Relaxed point defects in Cu3N (Pm-3m)

Each is one defect in a periodic cell, named by the atoms that it adds and removes. Nearby atoms may have rearranged, and its site needn't be the most stable one. Unless it was free, the lattice is the bulk crystal's, which may come from another functional.

Ni in place of one Cu atom (Cu104N35Ni, charge -1), relaxed in r2SCAN:
140
Lattice="0 -7.5751 -11.3627 7.5751 -11.3627 0 -11.3627 0 7.5751" pbc="T T T"
Cu 3.819 -17.041 -9.471
N 5.705 -17.043 -9.47
Cu 5.738 -15.153 -9.472
N 1.895 -13.263 -9.467
Cu 3.791 -13.267 -9.471
Cu 1.9 -11.368 -9.466
Cu 0 -9.491 -9.473
N 1.893 -9.476 -9.469
Cu -1.848 -7.571 -9.469
Cu 1.903 -17.047 -7.575
Cu 5.733 -17.04 -7.578
Cu 1.895 -13.259 -7.575
Cu -1.896 -9.468 -7.578
Cu 1.895 -9.468 -7.577
N -1.893 -17.045 -5.688
Cu -0.002 -17.045 -5.674
N 1.895 -17.045 -5.68
Cu -1.893 -15.153 -5.681
Cu 1.893 -15.152 -5.68
Cu 5.682 -15.151 -5.684
Cu -3.787 -13.254 -5.678
N -1.893 -13.257 -5.68
Cu 0 -13.257 -5.678
N 1.895 -13.257 -5.681
Cu 3.789 -13.256 -5.68
N 5.683 -13.256 -5.683
Cu -5.681 -11.362 -5.685
Cu -1.896 -11.362 -5.686
Cu 1.892 -11.363 -5.682
N -5.681 -9.469 -5.683
Cu -3.786 -9.467 -5.679
N -1.893 -9.468 -5.683
Cu 0.002 -9.471 -5.679
N 1.895 -9.469 -5.681
Cu -5.683 -7.575 -5.682
Cu -1.892 -7.573 -5.686
Cu 1.891 -7.575 -5.679
Cu -3.784 -5.678 -5.686
N -1.893 -5.681 -5.675
Cu 0 -5.679 -5.657
Cu -1.945 -17.047 -3.785
Cu -5.684 -13.257 -3.787
Cu -1.892 -13.253 -3.787
Cu 1.893 -13.254 -3.787
Cu 5.681 -13.255 -3.788
Cu -9.465 -9.465 -3.786
Cu -5.685 -9.464 -3.789
Cu -1.891 -9.464 -3.789
Cu 1.902 -9.467 -3.786
Cu -5.686 -5.682 -3.786
Cu -1.902 -5.684 -3.783
Cu 1.9 -5.683 -3.783
Ni -3.788 -17.044 -1.894
Cu -1.943 -15.153 -1.899
Cu 1.88 -15.151 -1.895
Cu -0.006 -13.266 -1.891
N 1.891 -13.258 -1.895
Cu 3.786 -13.259 -1.893
N 5.68 -13.255 -1.893
N -5.682 -13.249 -1.895
Cu -3.789 -13.235 -1.897
N -1.896 -13.25 -1.895
Cu -5.686 -11.357 -1.896
Cu -1.893 -11.359 -1.896
Cu 1.89 -11.364 -1.895
Cu 5.681 -11.361 -1.896
Cu -7.581 -9.458 -1.896
N -5.684 -9.462 -1.896
Cu -3.79 -9.46 -1.897
N -1.895 -9.465 -1.896
Cu 0.001 -9.468 -1.891
N 1.896 -9.47 -1.892
Cu 3.792 -9.469 -1.886
Cu -9.528 -7.572 -1.893
Cu -5.696 -7.569 -1.893
Cu -1.896 -7.572 -1.891
Cu 1.891 -7.577 -1.89
N -9.492 -5.681 -1.894
Cu -7.607 -5.678 -1.891
N -5.7 -5.679 -1.894
Cu -3.801 -5.677 -1.892
N -1.903 -5.679 -1.889
Cu -0.006 -5.677 -1.888
N 1.89 -5.682 -1.889
Cu -1.899 -3.786 -1.893
Cu -0.001 -1.896 -1.888
Cu -5.684 -13.257 -0.003
Cu -1.895 -13.256 -0.003
Cu 1.89 -13.253 -0.001
Cu -5.685 -9.469 -0.004
Cu -1.889 -9.47 -0.002
Cu 1.906 -9.474 0.002
Cu 5.734 -9.465 0.002
Cu -9.522 -5.682 -0.003
Cu -5.693 -5.68 -0.003
Cu -1.9 -5.685 0.003
Cu 1.895 -5.684 0.003
Cu -1.898 -1.891 0.001
Cu -3.786 -13.258 1.895
N -1.893 -13.258 1.893
Cu 0.001 -13.258 1.892
Cu -5.675 -11.362 1.887
Cu -1.892 -11.365 1.893
Cu 1.91 -11.361 1.893
Cu -7.573 -9.469 1.89
N -5.677 -9.468 1.888
Cu -3.781 -9.469 1.888
N -1.884 -9.472 1.89
Cu 0.015 -9.473 1.89
N 1.914 -9.472 1.895
Cu -5.678 -7.575 1.891
Cu -1.887 -7.579 1.897
Cu 1.908 -7.581 1.897
N -9.47 -5.683 1.901
Cu -7.58 -5.683 1.883
N -5.683 -5.681 1.892
Cu -3.789 -5.684 1.889
N -1.894 -5.686 1.896
Cu 0.001 -5.689 1.891
Cu -9.468 -3.791 1.895
Cu -5.678 -3.786 1.892
Cu -1.895 -3.79 1.895
N -5.68 -1.892 1.893
Cu -3.783 -1.888 1.892
N -1.893 -1.899 1.893
Cu -5.685 -9.471 3.783
Cu -1.879 -9.47 3.784
Cu -5.685 -5.682 3.786
Cu -1.895 -5.684 3.789
Cu -9.467 -1.892 3.787
Cu -5.682 -1.892 3.786
Cu -1.896 -11.362 5.68
N -5.68 -9.469 5.673
Cu -3.787 -9.472 5.652
Cu -5.681 -7.576 5.679
Cu -7.576 -5.68 5.686
N -5.682 -5.681 5.681
Cu -9.474 -3.788 5.683
N -9.469 -1.894 5.682
Cu -7.576 -1.896 5.685

Ni in place of one Cu atom (Cu104N35Ni, atomic moments summing to 1 μB), relaxed in r2SCAN:
140
Lattice="0 -7.5751 -11.3627 7.5751 -11.3627 0 -11.3627 0 7.5751" pbc="T T T"
Cu 3.815 -17.043 -9.47
N 5.708 -17.043 -9.469
Cu 5.749 -15.149 -9.478
N 1.895 -13.262 -9.468
Cu 3.789 -13.267 -9.471
Cu 1.899 -11.367 -9.468
Cu 0.001 -9.494 -9.474
N 1.895 -9.474 -9.47
Cu -1.807 -7.574 -9.458
Cu 5.709 -17.052 -7.572
Cu 1.904 -17.047 -7.575
Cu 1.894 -13.258 -7.575
Cu -1.896 -9.469 -7.576
Cu 1.896 -9.47 -7.576
N -1.892 -17.045 -5.686
Cu 0 -17.044 -5.681
N 1.895 -17.045 -5.681
Cu -1.894 -15.151 -5.683
Cu 1.893 -15.151 -5.68
Cu 5.682 -15.151 -5.684
Cu -3.788 -13.254 -5.678
N -1.894 -13.256 -5.681
Cu 0 -13.257 -5.679
N 1.894 -13.257 -5.681
Cu 3.789 -13.255 -5.679
N 5.683 -13.257 -5.683
Cu -5.682 -11.362 -5.685
Cu -1.896 -11.362 -5.685
Cu 1.893 -11.363 -5.682
N -5.681 -9.469 -5.683
Cu -3.786 -9.468 -5.679
N -1.892 -9.469 -5.682
Cu 0.002 -9.472 -5.679
N 1.896 -9.469 -5.681
Cu -5.682 -7.575 -5.683
Cu -1.891 -7.575 -5.684
Cu 1.892 -7.576 -5.677
Cu -3.786 -5.678 -5.681
N -1.894 -5.681 -5.676
Cu 0 -5.677 -5.658
Cu -1.916 -17.036 -3.79
Cu -5.686 -13.255 -3.789
Cu -1.89 -13.253 -3.788
Cu 1.893 -13.254 -3.788
Cu 5.681 -13.256 -3.788
Cu -9.465 -9.464 -3.788
Cu -5.684 -9.465 -3.789
Cu -1.891 -9.465 -3.789
Cu 1.9 -9.467 -3.787
Cu -5.686 -5.682 -3.786
Cu -1.902 -5.684 -3.783
Cu 1.899 -5.683 -3.783
Ni -3.787 -17.044 -1.894
Cu -1.976 -15.15 -1.9
Cu 1.879 -15.151 -1.895
N -5.684 -13.252 -1.895
N -1.896 -13.254 -1.894
Cu -0.006 -13.268 -1.891
N 1.889 -13.258 -1.894
Cu 3.784 -13.261 -1.893
N 5.679 -13.256 -1.894
Cu -3.79 -13.232 -1.896
Cu -5.685 -11.358 -1.895
Cu -1.898 -11.36 -1.895
Cu 1.887 -11.364 -1.897
Cu 5.681 -11.362 -1.897
Cu -7.579 -9.46 -1.896
N -5.684 -9.464 -1.896
Cu -3.789 -9.463 -1.897
N -1.894 -9.467 -1.895
Cu 0.001 -9.47 -1.892
N 1.895 -9.471 -1.893
Cu 3.79 -9.469 -1.893
Cu -9.54 -7.577 -1.886
Cu -5.694 -7.571 -1.893
Cu -1.896 -7.574 -1.891
Cu 1.889 -7.577 -1.891
N -9.494 -5.682 -1.894
Cu -7.601 -5.679 -1.891
N -5.703 -5.68 -1.894
Cu -3.801 -5.678 -1.892
N -1.904 -5.681 -1.89
Cu -0.007 -5.678 -1.889
N 1.889 -5.682 -1.891
Cu -1.9 -3.787 -1.894
Cu -0.001 -1.897 -1.89
Cu -5.686 -13.257 -0.002
Cu -1.893 -13.255 -0.001
Cu 1.891 -13.253 -0.002
Cu -5.683 -9.469 -0.003
Cu -1.888 -9.47 -0.002
Cu 1.905 -9.474 0.001
Cu 5.709 -9.463 -0.004
Cu -9.497 -5.69 0.003
Cu -5.692 -5.679 -0.001
Cu -1.901 -5.685 0.002
Cu 1.893 -5.684 0.001
Cu -1.899 -1.89 0
Cu -3.786 -13.257 1.895
N -1.891 -13.257 1.893
Cu 0.003 -13.255 1.893
Cu -5.675 -11.362 1.887
Cu -1.891 -11.363 1.893
Cu 1.911 -11.361 1.893
Cu -7.572 -9.469 1.891
N -5.676 -9.468 1.89
Cu -3.78 -9.468 1.89
N -1.882 -9.47 1.891
Cu 0.015 -9.472 1.89
N 1.917 -9.471 1.894
Cu -5.676 -7.574 1.892
Cu -1.888 -7.577 1.897
Cu 1.906 -7.58 1.896
N -9.469 -5.682 1.899
Cu -7.578 -5.682 1.89
N -5.683 -5.68 1.892
Cu -3.789 -5.682 1.89
N -1.895 -5.683 1.895
Cu 0 -5.687 1.89
Cu -9.468 -3.789 1.895
Cu -5.675 -3.785 1.893
Cu -1.891 -3.789 1.894
N -5.677 -1.891 1.892
Cu -3.783 -1.881 1.892
N -1.893 -1.895 1.893
Cu -5.684 -9.471 3.783
Cu -1.879 -9.469 3.784
Cu -5.683 -5.682 3.787
Cu -1.895 -5.683 3.788
Cu -9.467 -1.891 3.787
Cu -5.682 -1.892 3.786
Cu -1.897 -11.363 5.68
N -5.681 -9.469 5.675
Cu -3.787 -9.472 5.654
Cu -5.682 -7.576 5.678
Cu -7.578 -5.68 5.684
N -5.683 -5.681 5.681
Cu -9.474 -3.788 5.682
N -9.47 -1.894 5.681
Cu -7.575 -1.896 5.683

One interstitial H atom (Cu48HN16, charge +1), relaxed in r2SCAN:
65
Lattice="7.5751 7.5751 0 7.5751 0 -7.5751 0 7.5751 -7.5751" pbc="T T T"
Cu 9.503 9.501 -15.119
Cu 13.232 11.351 -13.262
Cu 11.351 13.233 -13.264
N 13.248 13.248 -13.266
Cu 15.145 13.274 -13.272
Cu 13.275 15.145 -13.273
Cu 9.518 7.606 -13.222
Cu 7.607 9.517 -13.223
N 9.547 9.543 -13.172
H 10.169 10.157 -12.573
Cu 9.442 5.711 -11.369
Cu 5.716 9.438 -11.369
Cu 13.247 13.246 -11.373
Cu 9.15 9.152 -11.246
N 5.666 5.664 -9.479
Cu 7.559 5.666 -9.48
N 9.454 5.657 -9.481
Cu 5.665 7.556 -9.481
Cu 15.129 9.448 -9.453
N 5.658 9.451 -9.48
Cu 11.336 9.454 -9.495
N 13.229 9.452 -9.487
Cu 9.457 11.334 -9.5
Cu 13.237 11.346 -9.484
N 9.454 13.229 -9.487
Cu 11.348 13.238 -9.481
Cu 9.447 15.128 -9.452
Cu 9.436 3.77 -9.426
Cu 9.473 7.546 -9.377
Cu 3.77 9.431 -9.418
N 9.447 9.445 -9.4
Cu 7.548 9.469 -9.373
Cu 5.676 5.675 -7.587
Cu 9.488 5.776 -7.594
Cu 5.782 9.484 -7.592
Cu 13.258 9.458 -7.589
Cu 9.457 13.257 -7.588
Cu 9.501 9.499 -7.523
Cu 9.167 3.909 -5.991
Cu 3.913 9.16 -5.997
Cu 3.837 1.937 -5.654
N 5.729 1.894 -5.693
Cu 1.937 3.835 -5.654
Cu 5.714 3.792 -5.699
N 1.894 5.728 -5.693
Cu 3.792 5.714 -5.702
N 5.681 5.681 -5.69
Cu 7.565 5.781 -5.661
N 9.462 5.756 -5.695
Cu 5.783 7.564 -5.659
Cu 9.511 7.634 -5.657
N 5.759 9.462 -5.693
Cu 7.637 9.512 -5.657
N 9.528 9.525 -5.628
Cu 5.667 5.667 -3.794
Cu 9.471 5.666 -3.805
Cu 5.672 9.469 -3.804
Cu 1.928 1.926 -3.743
Cu 5.656 3.772 -1.916
Cu 3.774 5.657 -1.916
N 5.667 5.664 -1.901
Cu 7.561 5.663 -1.909
Cu 5.664 7.559 -1.909
N 1.872 1.872 -1.849
Cu 5.669 5.669 -0.01

One interstitial H atom (Cu48HN16, charge -1), relaxed in r2SCAN:
65
Lattice="7.5751 7.5751 0 7.5751 0 -7.5751 0 7.5751 -7.5751" pbc="T T T"
N 9.468 9.492 -13.264
Cu 9.513 7.6 -13.215
Cu 13.211 11.402 -13.231
N 13.21 13.291 -13.221
Cu 5.709 5.714 -11.351
Cu 9.441 5.709 -11.352
Cu 9.472 9.494 -11.371
Cu 13.26 9.486 -11.373
Cu 5.674 3.811 -9.474
Cu 9.46 3.808 -9.47
Cu 3.806 5.707 -9.487
N 5.695 5.71 -9.463
Cu 7.576 5.701 -9.454
N 9.457 5.704 -9.464
Cu 11.344 5.706 -9.478
Cu 5.706 7.605 -9.459
Cu 9.482 7.602 -9.473
Cu 13.214 7.603 -9.511
N 5.69 9.503 -9.476
Cu 7.583 9.501 -9.473
N 9.476 9.5 -9.477
Cu 11.367 9.493 -9.478
N 13.261 9.492 -9.476
Cu 9.496 11.399 -9.501
N 9.507 13.286 -9.51
Cu 5.684 1.902 -7.582
Cu 9.465 1.9 -7.583
Cu 5.694 5.704 -7.582
Cu 9.455 5.695 -7.581
Cu 5.699 9.504 -7.585
Cu 9.472 9.501 -7.586
H 7.577 13.336 -7.58
Cu 9.411 13.313 -7.581
Cu 3.786 1.912 -5.69
N 5.68 1.918 -5.688
Cu 7.574 1.904 -5.689
Cu 1.918 3.823 -5.655
Cu 5.662 3.812 -5.689
Cu 9.451 3.811 -5.697
Cu 3.801 5.704 -5.682
N 5.687 5.711 -5.699
Cu 7.568 5.708 -5.707
N 9.449 5.706 -5.698
Cu 11.338 5.708 -5.669
Cu 5.695 7.605 -5.707
Cu 9.475 7.602 -5.697
Cu 3.789 9.492 -5.705
N 5.684 9.504 -5.692
Cu 7.577 9.507 -5.705
N 9.469 9.501 -5.694
Cu 7.569 13.311 -5.748
Cu 5.643 0.027 -5.643
N 1.928 5.712 -5.649
Cu 1.895 1.915 -3.798
Cu 5.684 1.912 -3.794
Cu 5.709 5.718 -3.809
Cu 9.439 5.706 -3.808
Cu 1.947 0.023 -1.944
Cu 0.004 1.9 -1.896
N 1.899 1.913 -1.903
Cu 3.795 1.914 -1.889
Cu 5.644 3.826 -1.931
N 5.64 5.716 -1.938
Cu 7.575 5.742 -1.839
Cu 5.743 5.741 -0.003

One interstitial H atom (Cu48HN16, atomic moments summing to 0.8 μB), relaxed in r2SCAN:
65
Lattice="7.5751 7.5751 0 7.5751 0 -7.5751 0 7.5751 -7.5751" pbc="T T T"
N 9.469 9.496 -13.264
Cu 11.364 9.491 -13.27
Cu 9.507 7.607 -13.222
Cu 13.222 11.397 -13.233
N 13.225 13.291 -13.235
Cu 5.706 5.712 -11.357
Cu 9.448 5.713 -11.355
Cu 9.469 9.492 -11.37
Cu 13.262 9.487 -11.373
Cu 7.577 1.903 -9.471
Cu 5.681 3.809 -9.475
Cu 9.468 3.811 -9.473
Cu 3.802 5.704 -9.463
N 5.69 5.705 -9.469
Cu 7.575 5.7 -9.459
N 9.461 5.707 -9.467
Cu 11.348 5.705 -9.459
Cu 5.689 7.601 -9.472
Cu 9.472 7.603 -9.472
Cu 13.218 7.605 -9.506
N 5.686 9.499 -9.476
Cu 7.578 9.5 -9.475
N 9.471 9.501 -9.476
Cu 11.364 9.491 -9.474
N 13.258 9.492 -9.477
Cu 9.496 11.397 -9.499
N 9.497 13.29 -9.502
Cu 5.684 1.906 -7.582
Cu 9.466 1.906 -7.582
Cu 5.697 5.7 -7.584
Cu 9.453 5.7 -7.581
Cu 5.692 9.499 -7.585
Cu 9.468 9.498 -7.584
H 7.572 13.308 -7.579
Cu 9.402 13.316 -7.58
Cu 3.787 1.914 -5.691
N 5.681 1.919 -5.688
Cu 7.575 1.906 -5.688
Cu 1.92 3.822 -5.659
Cu 5.677 3.811 -5.69
Cu 9.465 3.813 -5.69
N 1.921 5.717 -5.658
Cu 3.8 5.707 -5.702
N 5.687 5.707 -5.696
Cu 7.572 5.705 -5.704
N 9.458 5.71 -5.695
Cu 11.346 5.708 -5.7
Cu 5.685 7.603 -5.699
Cu 9.468 7.604 -5.695
N 5.684 9.501 -5.693
Cu 7.576 9.504 -5.7
N 9.469 9.502 -5.69
Cu 7.573 13.314 -5.748
Cu 5.646 0.031 -5.65
Cu 1.892 1.914 -3.796
Cu 5.685 1.914 -3.794
Cu 5.705 5.715 -3.808
Cu 9.446 5.713 -3.806
Cu 1.938 0.03 -1.937
N 1.896 1.919 -1.9
Cu 3.791 1.915 -1.896
Cu 5.649 3.821 -1.929
N 5.651 5.714 -1.929
Cu 7.574 5.74 -1.837
Cu 5.745 5.74 -0.006
